Relaxed structures from a DFT study of a vacancy of Si in Si3N4 (P63/m)

They can include metastable forms and reference structures, such as a clean host or a free molecule. Learned potentials proposed many of the starting structures, and made any amorphous part.

A periodic cell (N192Si143, charge -2), relaxed in r2SCAN:
335
Lattice="7.6054 -13.173 5.8123 -7.6054 -13.173 -5.8123 15.2108 0 -5.8123" pbc="T T T"
N 10.381 -17.533 -9.449
Si 7.82 -15.84 -9.448
N 6.218 -15.173 -9.44
N 2.386 -13.399 -9.445
N 9.975 -13.343 -9.449
Si 5.194 -12.036 -9.441
Si 9.809 -11.617 -9.448
N 6.595 -11.017 -9.45
N 10.044 -8.548 -9.436
Si 11.223 -17.068 -7.993
N 3.795 -15.385 -7.992
N 8.612 -15.322 -7.993
N 11.399 -15.338 -7.999
Si 5.387 -14.711 -7.989
Si 2.412 -14.346 -7.99
Si 10.021 -14.305 -7.999
N 5.221 -12.987 -7.986
N 8.986 -11.178 -7.987
Si 7.39 -10.499 -7.998
N 7.604 -8.786 -7.985
Si 9.194 -8.108 -7.991
N 10.131 -21.716 -6.563
N -5.271 -13.284 -6.565
N 14.073 -24.169 -6.513
Si 11.707 -22.497 -6.537
N 6.238 -19.959 -6.545
Si 9.011 -18.589 -6.543
Si 13.603 -18.313 -6.544
Si 6.022 -18.238 -6.537
N 2.774 -17.598 -6.541
N 7.613 -17.56 -6.538
N 10.383 -17.541 -6.539
Si 0.19 -15.855 -6.534
Si 7.818 -15.842 -6.539
N 6.218 -15.166 -6.536
N -1.383 -15.118 -6.542
N 13.836 -15.114 -6.54
N 2.395 -13.397 -6.538
N 9.987 -13.357 -6.541
Si -2.414 -11.999 -6.535
Si 5.192 -12.037 -6.535
Si 12.792 -12.004 -6.539
Si 2.217 -11.673 -6.536
Si 9.819 -11.633 -6.539
N -1.003 -10.987 -6.538
N 3.807 -11.001 -6.53
N 6.593 -11.014 -6.537
N 11.413 -10.959 -6.534
N 14.192 -10.976 -6.54
Si 4.026 -9.285 -6.536
Si 11.628 -9.244 -6.534
N 2.451 -8.556 -6.538
N 10.04 -8.546 -6.533
N 6.174 -6.799 -6.528
N 13.832 -6.792 -6.535
Si 8.965 -5.441 -6.537
Si 13.626 -5.069 -6.537
N 10.381 -4.437 -6.536
N 13.814 -1.998 -6.539
N 13.847 -19.917 -6.438
Si 14.968 -23.651 -5.121
N 12.467 -21.992 -5.07
N 15.22 -21.953 -5.119
N 7.668 -21.948 -5.102
Si 9.271 -21.273 -5.104
Si 6.283 -20.909 -5.096
Si 13.831 -20.871 -5.136
N 9.049 -19.548 -5.092
N 5.171 -17.808 -5.085
N 12.778 -17.726 -5.073
Si 3.567 -17.125 -5.07
Si 11.207 -17.058 -5.086
N 1.004 -15.351 -5.087
N 3.789 -15.4 -5.078
N -3.834 -15.307 -5.107
N 8.613 -15.327 -5.083
N 11.397 -15.335 -5.083
Si -2.221 -14.676 -5.085
Si 5.38 -14.721 -5.083
Si 12.997 -14.682 -5.089
Si 2.412 -14.351 -5.083
Si -5.213 -14.264 -5.106
Si 10.018 -14.306 -5.086
N 5.215 -12.991 -5.085
N -2.393 -12.946 -5.086
N 12.82 -12.95 -5.084
N 1.381 -11.217 -5.084
N 8.987 -11.185 -5.083
Si -0.196 -10.495 -5.083
Si 7.393 -10.502 -5.083
Si 15.009 -10.49 -5.088
N 0.031 -8.78 -5.084
N 4.831 -8.791 -5.082
N 7.603 -8.785 -5.081
N 15.256 -8.776 -5.071
N 12.449 -8.748 -5.085
Si 1.619 -8.101 -5.084
Si 9.195 -8.106 -5.082
Si 6.216 -7.746 -5.082
Si 13.867 -7.74 -5.082
N 8.995 -6.384 -5.082
N 12.782 -4.631 -5.084
Si 11.189 -3.939 -5.084
N 11.392 -2.224 -5.084
Si 12.985 -1.556 -5.079
Si 4.077 -22.408 -3.65
N 2.534 -21.663 -3.673
Si 13.594 -18.265 -3.652
Si 9.823 -24.845 -3.633
N 6.597 -24.15 -3.631
N 11.413 -24.177 -3.619
Si 11.653 -22.458 -3.635
N 10.072 -21.729 -3.635
N 6.239 -19.967 -3.637
N 13.771 -19.983 -3.598
Si 1.299 -18.661 -3.625
Si 9.002 -18.596 -3.637
Si 16.566 -18.619 -3.634
Si -1.61 -18.303 -3.633
Si 6.017 -18.245 -3.633
N -0.014 -17.552 -3.623
N 2.755 -17.643 -3.625
N 7.61 -17.564 -3.633
N 15.19 -17.577 -3.627
N 17.983 -17.612 -3.63
N 10.378 -17.549 -3.631
Si 0.194 -15.86 -3.629
Si 15.4 -15.867 -3.638
Si 7.815 -15.845 -3.631
N 6.218 -15.17 -3.632
N -1.378 -15.113 -3.637
N 13.832 -15.123 -3.63
N 2.399 -13.396 -3.633
N 9.991 -13.359 -3.627
N 17.582 -13.416 -3.633
Si -2.421 -12.002 -3.632
Si 5.189 -12.04 -3.631
Si 12.794 -12.002 -3.633
Si 2.216 -11.675 -3.631
Si 17.393 -11.691 -3.638
Si 9.82 -11.633 -3.629
N -3.801 -10.958 -3.631
N -1.011 -10.988 -3.632
N 3.806 -11 -3.636
N 6.591 -11.015 -3.63
N 11.414 -10.959 -3.63
N 14.191 -10.974 -3.633
Si 4.023 -9.285 -3.63
Si -3.581 -9.243 -3.626
Si 11.633 -9.243 -3.632
N 2.445 -8.559 -3.629
N 10.043 -8.545 -3.632
N 17.731 -8.546 -3.612
N -1.376 -6.788 -3.626
N 6.172 -6.794 -3.639
N 13.835 -6.788 -3.633
Si 1.39 -5.421 -3.629
Si 8.967 -5.436 -3.629
Si 16.619 -5.415 -3.632
Si 5.989 -5.067 -3.626
Si 13.631 -5.066 -3.631
N 2.771 -4.375 -3.631
N 7.586 -4.395 -3.632
N 10.382 -4.429 -3.63
N 15.222 -4.386 -3.637
Si 7.796 -2.68 -3.627
N 6.217 -1.957 -3.63
N 8.989 -24.391 -2.178
Si 7.414 -23.666 -2.179
N 0.62 -22.772 -2.184
N 7.644 -21.952 -2.183
N 12.443 -21.976 -2.166
N 4.876 -21.935 -2.179
Si 1.691 -21.37 -2.182
Si 9.234 -21.274 -2.186
Si 6.267 -20.909 -2.18
Si 13.821 -20.92 -2.176
N 1.354 -19.664 -2.183
N 16.602 -19.561 -2.172
N 9.041 -19.547 -2.18
N -2.43 -17.755 -2.18
N 5.172 -17.81 -2.181
N 12.77 -17.785 -2.178
Si 3.56 -17.133 -2.18
Si 11.198 -17.067 -2.181
Si 18.79 -17.115 -2.183
N 3.786 -15.405 -2.179
N 16.209 -15.374 -2.178
N 18.993 -15.4 -2.179
N 1.004 -15.341 -2.181
N 8.615 -15.33 -2.176
N 11.401 -15.346 -2.17
Si -2.213 -14.681 -2.181
Si 5.375 -14.725 -2.181
Si 12.996 -14.677 -2.18
Si 2.412 -14.351 -2.179
Si 17.611 -14.361 -2.181
Si 10.019 -14.307 -2.172
N 5.214 -12.995 -2.183
N -2.397 -12.948 -2.179
N 12.82 -12.949 -2.177
N 1.378 -11.219 -2.18
N 8.985 -11.181 -2.181
N 16.565 -11.237 -2.18
Si -0.199 -10.497 -2.179
Si 7.389 -10.498 -2.169
Si 15.009 -10.487 -2.18
N 0.021 -8.781 -2.175
N 4.835 -8.799 -2.189
N 7.604 -8.783 -2.18
N 15.26 -8.774 -2.18
N -2.771 -8.746 -2.172
N 12.456 -8.748 -2.185
Si 1.616 -8.104 -2.171
Si 9.196 -8.105 -2.176
Si 16.866 -8.098 -2.18
Si -1.359 -7.739 -2.175
Si 6.214 -7.742 -2.179
Si 13.871 -7.737 -2.182
N 1.432 -6.375 -2.176
N 8.999 -6.383 -2.183
N 16.648 -6.371 -2.182
N 5.16 -4.594 -2.181
N 12.784 -4.628 -2.179
Si 3.584 -3.874 -2.176
Si 11.191 -3.93 -2.175
N 8.611 -2.185 -2.178
N 3.777 -2.146 -2.181
Si 5.383 -1.496 -2.177
N 6.161 -6.799 -0.761
Si 2.196 -24.703 -0.725
N 3.829 -24.12 -0.71
Si 4.072 -22.409 -0.712
N 2.53 -21.665 -0.69
N 6.233 -19.965 -0.723
Si 1.298 -18.667 -0.737
Si 8.998 -18.596 -0.726
Si 6.016 -18.243 -0.728
Si 13.596 -18.247 -0.728
N 2.754 -17.65 -0.737
N -0.015 -17.558 -0.743
N 7.61 -17.561 -0.722
N 10.38 -17.551 -0.724
N 15.191 -17.573 -0.719
Si 0.194 -15.867 -0.735
Si 15.401 -15.859 -0.724
Si 7.814 -15.842 -0.723
N 6.214 -15.178 -0.73
N 13.823 -15.134 -0.722
N 2.394 -13.4 -0.725
N 17.578 -13.414 -0.727
N 9.984 -13.348 -0.72
Si 20.337 -12.076 -0.703
Si 5.189 -12.041 -0.73
Si 12.791 -11.997 -0.726
Si 2.215 -11.676 -0.726
Si 17.395 -11.689 -0.723
Si 9.81 -11.618 -0.722
N 3.805 -11.004 -0.74
N 6.592 -11.019 -0.721
N 11.411 -10.957 -0.727
N 14.194 -10.976 -0.725
N 18.967 -11.036 -0.686
Si 4.042 -9.285 -0.723
Si 11.64 -9.24 -0.731
N 2.455 -8.562 -0.724
N 10.052 -8.545 -0.734
Si 1.397 -5.421 -0.722
Si 8.963 -5.436 -0.724
Si 5.985 -5.078 -0.706
N 0.005 -4.387 -0.726
N 2.767 -4.366 -0.728
N 7.586 -4.394 -0.732
Si 0.205 -2.666 -0.729
N 1.364 -24.326 0.731
Si 1.596 -21.279 0.725
Si 6.261 -20.909 0.735
N 1.411 -19.565 0.744
N 9.037 -19.547 0.729
N 5.169 -17.81 0.725
N 12.764 -17.773 0.727
Si 3.56 -17.135 0.711
Si 11.186 -17.05 0.73
N 1.001 -15.366 0.725
N 3.779 -15.413 0.718
N 16.212 -15.365 0.731
N 8.609 -15.317 0.734
N 11.384 -15.324 0.745
Si 5.368 -14.739 0.719
Si 12.989 -14.673 0.73
Si 2.404 -14.361 0.723
Si 17.618 -14.354 0.729
Si 10.001 -14.272 0.748
N 5.194 -13.02 0.707
N 20.41 -13.013 0.747
N 12.823 -12.948 0.726
N 1.359 -11.231 0.719
N 8.968 -11.154 0.721
N 16.574 -11.229 0.733
Si 15.014 -10.486 0.727
N 4.859 -8.815 0.709
N 12.494 -8.762 0.704
Si 1.653 -8.103 0.744
Si 9.204 -8.102 0.726
N 1.443 -6.375 0.731
N 9.018 -6.387 0.706
N 5.167 -4.531 0.713
Si 3.592 -3.863 0.723
N 1.001 -2.138 0.718
N 4.872 -21.934 0.75
Si 7.36 -10.476 0.761
N 7.614 -8.776 0.759
Si 6.223 -7.692 0.774
N 3.755 -11.036 2.136
N 6.237 -6.734 2.073
Si 6.015 -18.24 2.179
N 7.607 -17.558 2.18
Si 7.807 -15.838 2.183
N 6.206 -15.173 2.179
N 9.945 -13.288 2.202
Si 5.124 -12.078 2.154
Si 12.797 -11.996 2.178
Si 9.802 -11.531 2.176
N 6.466 -10.998 2.152
N 11.434 -10.947 2.159
Si 4.099 -9.324 2.175
N 5.174 -17.807 3.635
N 8.609 -15.319 3.632
Si 5.369 -14.721 3.633
Si 10 -14.268 3.633
N 5.167 -13.005 3.633
N 12.819 -12.942 3.631
N 9.029 -10.884 3.631
Si 6.571 -10.064 3.631
N 5.056 -9.143 3.631
